Relaxed surfaces of AlGeS3 (R-3)

Miller indices refer to the conventional cell with roughly a = 6.0 Å, c = 19.0 Å. A slab's termination, or an adsorbate's site, needn't be the most stable one. Unless it was free, the lattice is the bulk crystal's, which may come from another functional.

A (0001) slab (4 Al, 4 Ge and 12 S atoms), relaxed in r2SCAN+rVV10:
20
Lattice="6.0406 0 0 -3.0203 5.2313 0 0 0 23.2474" pbc="T T F"
S 2.193 0.003 6.945
S 4.942 1.898 6.945
S 1.926 3.331 6.945
Ge 0 0 7.352
Al 3.02 1.744 8.475
Al 0 3.488 8.464
Ge 0 0 9.652
S 1.095 1.91 10.009
S -1.914 3.328 10.009
S 0.818 5.225 10.009
S 1.914 0.16 13.239
S 4.945 1.577 13.239
S 2.202 3.494 13.239
Ge 0 3.488 13.595
Al 0 0 14.783
Al 3.02 1.744 14.772
Ge 0 3.488 15.896
S 4.114 0.157 16.302
S 1.099 1.59 16.302
S 3.848 3.485 16.302
